Relaxed structures: P-31c Ti6O(0001) on I-42d SiO2(101)

2 cells of Ti6O(0001) on 2 of SiO2(101), with [11-20] along [010]; the film is strained by −0.5% and −4.2% in the plane and +1.1% along its normal. The learned potential PET-MAD placed the film on the substrate, for up to three pairs of terminations. DFT then relaxed up to 6 Å on each side of the interface, with the rest of the substrate held and the rest of the film rigid, and the same atoms of each slab alone.

The interface (46 O, 20 Si and 36 Ti atoms), relaxed in r2SCAN+rVV10:
102
Lattice="4.8856 0 0 0 8.7825 0 0 0 50.4" pbc="T T F"
O 3.47 1.858 7.697
O 1.534 0.347 9.01
Si 2.911 1.29 8.992
O 3.865 0.23 9.889
Si 0.498 8.667 10.08
O 2.578 2.36 10.253
O 0.556 7.126 10.594
O 0.921 0.889 11.688
Si 2.224 2.092 11.76
O 3.499 5.453 11.769
Si 4.723 6.504 11.923
O 1.781 3.452 12.492
O 3.388 1.499 12.711
O 4.134 7.805 12.705
Si 2.342 4.955 12.811
O 1.038 5.882 12.782
Si 4.638 0.527 12.896
O 0.527 0.708 14.291
O 2.97 5.099 14.291
Si 0 0.629 15.813
Si 2.443 5.02 15.813
O 1.221 3.969 15.883
O 3.664 8.36 15.883
O 4.359 2.066 16.321
O 1.916 6.458 16.321
O 1.221 0.164 16.759
Si 0 3.504 16.828
O 3.664 4.555 16.759
Si 2.443 7.895 16.828
O 0.527 3.425 18.351
O 2.97 7.816 18.351
O 3.664 2.295 19.943
Si 0 3.347 19.873
O 1.221 6.687 19.943
Si 2.443 7.738 19.873
O 1.916 0.393 20.381
O 4.359 4.784 20.381
O 1.221 2.882 20.819
O 3.664 7.273 20.819
Si 2.443 1.831 20.888
Si 0 6.222 20.888
O 2.97 1.752 22.411
O 0.527 6.143 22.411
O 1.118 0.67 23.913
Si 2.381 1.678 23.914
Si 4.877 6.055 23.934
O 3.651 5.008 23.989
O 1.879 3.123 24.417
O 4.337 7.491 24.436
Si 4.83 0.17 24.906
O 3.563 1.166 24.884
Si 2.431 4.545 24.948
O 1.213 5.605 24.886
O 0.547 0.133 26.397
O 2.974 4.43 26.454
Si 0.411 0.027 28
Si 2.976 4.548 28.08
O 4.611 1.448 28.639
O 1.97 0.107 28.657
O 2.149 3.162 28.692
Ti 3.625 0.094 29.936
Ti 1.328 1.658 29.955
Ti 3.777 2.906 29.954
Ti 1.199 4.489 29.982
Ti 3.742 6.005 29.972
Ti 1.273 7.365 29.976
Ti 0.529 0.102 32.129
Ti 2.998 4.492 32.12
Ti 2.994 1.514 32.232
Ti 0.562 3.069 32.235
Ti 0.547 5.929 32.238
Ti 2.981 7.443 32.232
O 2.114 0.096 33.445
O 4.571 4.485 33.449
Ti 3.732 0.119 34.725
Ti 1.264 1.519 34.687
Ti 3.7 3.061 34.678
Ti 1.296 4.508 34.732
Ti 3.708 5.91 34.684
Ti 1.256 7.455 34.686
Ti 0.556 3.038 36.945
Ti 2.999 7.429 36.945
Ti 0.566 0.086 36.988
Ti 3.008 1.612 36.978
Ti 3.009 4.477 36.988
Ti 0.565 6.003 36.978
O 2.158 3.042 38.219
O 4.601 7.433 38.219
Ti 3.75 0.086 39.426
Ti 1.313 1.6 39.441
Ti 1.307 4.478 39.426
Ti 3.756 5.991 39.441
Ti 3.764 3.034 39.477
Ti 1.321 7.425 39.477
Ti 0.584 0.11 41.68
Ti 2.996 1.523 41.699
Ti 0.553 3.079 41.718
Ti 3.026 4.502 41.68
Ti 0.553 5.914 41.699
Ti 2.996 7.47 41.718
O 2.2 0.108 42.727
O 4.642 4.5 42.727

The strained slab of P-31c Ti6O(0001) alone (6 O and 36 Ti atoms), relaxed in r2SCAN+rVV10:
42
Lattice="4.8856 0 0 0 8.7825 0 0 0 25.92" pbc="T T F"
Ti 3.632 0.091 6.585
Ti 1.214 1.602 6.609
Ti 3.646 2.978 6.617
Ti 1.197 4.483 6.581
Ti 3.651 5.991 6.61
Ti 1.209 7.366 6.615
Ti 0.486 0.099 8.751
Ti 2.931 1.514 8.824
Ti 0.493 3.061 8.82
Ti 2.928 4.49 8.755
Ti 0.488 5.904 8.822
Ti 2.937 7.452 8.823
O 2.07 0.089 10.068
O 4.514 4.48 10.069
Ti 3.685 0.112 11.345
Ti 1.219 1.518 11.309
Ti 3.654 3.053 11.306
Ti 1.242 4.503 11.345
Ti 3.662 5.909 11.309
Ti 1.211 7.444 11.306
Ti 0.516 0.077 13.604
Ti 2.958 1.603 13.595
Ti 0.506 3.029 13.562
Ti 2.959 4.468 13.604
Ti 0.515 5.994 13.595
Ti 2.949 7.421 13.562
O 2.109 3.033 14.835
O 4.551 7.424 14.835
Ti 3.7 0.077 16.043
Ti 1.258 4.469 16.043
Ti 1.264 1.591 16.058
Ti 3.714 3.025 16.093
Ti 3.707 5.982 16.058
Ti 1.271 7.416 16.093
Ti 0.534 0.102 18.297
Ti 2.946 1.514 18.315
Ti 0.504 3.07 18.334
Ti 2.977 4.493 18.297
Ti 0.503 5.905 18.315
Ti 2.946 7.461 18.334
O 2.15 0.099 19.344
O 4.593 4.491 19.344

The interface (46 O, 20 Si and 36 Ti atoms), relaxed in r2SCAN+rVV10:
102
Lattice="4.8856 0 0 0 8.7825 0 0 0 48" pbc="T T F"
O 3.47 1.858 6.959
O 1.534 0.347 8.272
Si 2.911 1.29 8.254
O 3.865 0.23 9.151
Si 0.498 8.667 9.343
O 2.578 2.36 9.515
O 0.556 7.126 9.856
O 0.921 0.889 10.95
Si 2.224 2.092 11.022
O 3.499 5.453 11.032
Si 4.723 6.504 11.185
O 1.781 3.452 11.754
O 3.388 1.499 11.974
O 1.038 5.882 12.044
O 4.134 7.805 11.967
Si 2.342 4.955 12.073
Si 4.638 0.527 12.158
O 0.527 0.708 13.553
O 2.97 5.099 13.553
Si 0 0.629 15.076
O 1.221 3.969 15.145
Si 2.443 5.02 15.076
O 3.664 8.36 15.145
O 4.359 2.066 15.583
O 1.916 6.458 15.583
O 1.221 0.164 16.021
O 3.664 4.555 16.021
Si 0 3.504 16.091
Si 2.443 7.895 16.091
O 0.527 3.425 17.613
O 2.97 7.816 17.613
Si 0 3.347 19.136
Si 2.443 7.738 19.136
O 3.664 2.295 19.205
O 1.221 6.687 19.205
O 1.916 0.393 19.643
O 4.359 4.784 19.643
O 1.221 2.882 20.081
O 3.664 7.273 20.081
Si 2.443 1.831 20.151
Si 0 6.222 20.151
O 2.97 1.752 21.673
O 0.527 6.143 21.673
O 1.165 0.655 23.209
Si 2.411 1.683 23.187
O 3.614 5.029 23.23
Si 4.854 6.059 23.186
O 1.897 3.117 23.712
O 4.329 7.504 23.679
O 3.612 1.19 24.149
O 1.175 5.593 24.145
Si 4.852 0.162 24.17
Si 2.415 4.564 24.214
O 0.547 0.075 25.671
O 2.968 4.514 25.717
Si 0.534 0.026 27.259
Si 2.996 4.372 27.331
O 1.269 7.509 27.935
O 3.946 0.042 27.985
O 1.269 1.315 27.985
O 1.428 4.451 27.974
O 3.68 5.784 27.989
Ti 2.147 2.867 29.256
Ti 4.67 4.38 29.269
Ti 2.111 5.927 29.345
Ti 4.553 7.209 29.3
Ti 2.251 8.775 29.341
Ti 4.608 1.478 29.411
Ti 2.911 4.352 31.481
Ti 0.459 8.722 31.502
Ti 2.869 1.431 31.577
Ti 0.48 2.963 31.578
Ti 0.427 5.798 31.576
Ti 2.904 7.353 31.596
O 3.762 0.009 32.806
O 1.327 4.396 32.8
Ti 4.606 1.437 34.034
Ti 2.163 5.829 34.034
Ti 2.166 2.96 34.052
Ti 4.596 4.386 34.081
Ti 4.609 7.351 34.052
Ti 2.154 8.777 34.081
Ti 0.467 0.025 36.34
Ti 2.921 1.461 36.299
Ti 0.465 2.888 36.328
Ti 2.91 4.416 36.34
Ti 0.478 5.852 36.299
Ti 2.908 7.279 36.328
O 1.315 1.461 37.573
O 3.757 5.852 37.573
Ti 2.166 0.022 38.776
Ti 4.601 1.458 38.831
Ti 2.164 2.895 38.773
Ti 4.609 4.413 38.776
Ti 2.158 5.849 38.831
Ti 4.607 7.286 38.773
Ti 0.458 2.942 41.002
Ti 2.903 4.356 41.006
Ti 2.901 7.333 41.002
Ti 0.46 8.748 41.006
Ti 2.883 1.46 41.053
Ti 0.44 5.851 41.053

The strained slab of P-31c Ti6O(0001) alone (6 O and 36 Ti atoms), relaxed in r2SCAN+rVV10:
42
Lattice="4.8856 0 0 0 8.7825 0 0 0 25.92" pbc="T T F"
O 1.345 1.472 6.573
O 3.788 5.864 6.573
Ti 2.142 0.042 7.576
Ti 4.602 1.482 7.612
Ti 2.137 2.89 7.586
Ti 4.585 4.433 7.575
Ti 2.159 5.873 7.612
Ti 4.579 7.281 7.586
Ti 0.452 0.013 9.794
Ti 2.872 1.442 9.846
Ti 0.453 2.971 9.836
Ti 2.895 4.404 9.794
Ti 0.429 5.833 9.846
Ti 2.896 7.362 9.837
O 3.739 0.013 11.085
O 1.296 4.404 11.085
Ti 4.583 1.451 12.317
Ti 2.143 2.974 12.335
Ti 2.14 5.843 12.317
Ti 4.586 7.365 12.335
Ti 2.131 0.009 12.364
Ti 4.574 4.4 12.364
Ti 0.445 0.039 14.623
Ti 2.898 1.475 14.582
Ti 0.442 2.902 14.611
Ti 2.888 4.43 14.623
Ti 0.455 5.866 14.582
Ti 2.885 7.293 14.611
O 1.292 1.475 15.856
O 3.735 5.866 15.856
Ti 2.144 0.036 17.059
Ti 4.578 1.472 17.114
Ti 2.142 2.909 17.056
Ti 4.587 4.427 17.059
Ti 2.135 5.863 17.114
Ti 4.584 7.3 17.056
Ti 2.861 1.474 19.336
Ti 0.436 2.956 19.285
Ti 2.881 4.37 19.289
Ti 0.418 5.865 19.336
Ti 2.879 7.348 19.285
Ti 0.438 8.762 19.289

The interface (46 O, 20 Si and 36 Ti atoms), relaxed in r2SCAN+rVV10:
102
Lattice="4.8856 0 0 0 8.7825 0 0 0 48" pbc="T T F"
O 2.975 2.514 6.982
Si 2.403 2.222 8.374
O 1.163 1.141 8.552
O 3.547 5.538 8.584
Si 4.617 6.591 9.037
O 4.251 8.094 9.072
O 1.742 3.575 9.159
O 1.177 6.148 9.409
Si 4.835 0.843 9.531
O 3.536 1.757 9.52
Si 2.328 4.968 9.549
O 0.502 0.658 11.042
O 2.955 5.136 11.029
Si 0 0.629 12.576
O 1.221 3.969 12.645
Si 2.443 5.02 12.576
O 3.664 8.36 12.645
O 4.359 2.066 13.083
O 1.916 6.458 13.083
O 1.221 0.164 13.521
O 3.664 4.555 13.521
Si 0 3.504 13.591
Si 2.443 7.895 13.591
O 0.527 3.425 15.113
O 2.97 7.816 15.113
Si 0 3.347 16.636
Si 2.443 7.738 16.636
O 3.664 2.295 16.705
O 1.221 6.687 16.705
O 1.916 0.393 17.143
O 4.359 4.784 17.143
O 1.221 2.882 17.581
O 3.664 7.273 17.581
Si 2.443 1.831 17.651
Si 0 6.222 17.651
O 2.97 1.752 19.173
O 0.527 6.143 19.173
Si 2.443 1.673 20.695
Si 0 6.065 20.695
O 1.221 0.622 20.765
O 3.664 5.013 20.765
O 1.916 3.111 21.203
O 4.359 7.502 21.203
O 3.671 1.206 21.643
O 1.215 5.598 21.636
Si 0.008 0.148 21.718
Si 2.438 4.557 21.704
O 0.578 0.007 23.222
O 2.942 4.555 23.24
Si 4.883 0.084 24.728
Si 2.327 4.66 24.731
O 1.127 3.578 24.81
O 4.287 1.601 24.884
O 3.68 7.819 24.894
O 1.834 6.108 25.198
Si 4.73 2.98 25.556
O 3.567 4.134 25.683
O 1.24 8.615 25.786
Si 2.53 7.414 26.029
O 0.044 2.699 27.146
Ti 1.384 0.128 27.947
Ti 3.816 4.447 27.993
Ti 1.399 5.959 28.328
Ti 3.767 1.55 28.419
Ti 3.687 7.432 28.404
Ti 1.486 3.039 28.49
Ti 3.01 0.091 30.547
Ti 0.651 1.451 30.526
Ti 0.585 4.491 30.503
Ti 3.078 5.842 30.49
Ti 0.674 7.462 30.501
Ti 3.148 3.069 30.596
O 4.645 0.061 31.79
O 2.198 4.472 31.798
Ti 3.803 1.499 33.037
Ti 1.362 3.036 33.036
Ti 1.367 5.905 33.035
Ti 3.812 7.421 33.033
Ti 1.381 0.052 33.062
Ti 3.824 4.455 33.069
Ti 3.112 0.094 35.326
Ti 0.659 1.533 35.283
Ti 3.111 2.959 35.316
Ti 0.669 4.485 35.326
Ti 3.102 5.924 35.283
Ti 0.668 7.35 35.316
O 2.262 1.529 36.557
O 4.704 5.921 36.557
Ti 1.41 0.093 37.765
Ti 3.867 1.537 37.815
Ti 1.417 2.971 37.78
Ti 3.853 4.485 37.765
Ti 1.424 5.928 37.815
Ti 3.859 7.362 37.78
Ti 3.13 0.069 40.018
Ti 3.099 3.048 40.037
Ti 0.687 4.46 40.018
Ti 0.656 7.439 40.037
Ti 0.656 1.492 40.056
Ti 3.099 5.883 40.056
O 4.746 0.071 41.066
O 2.303 4.463 41.066
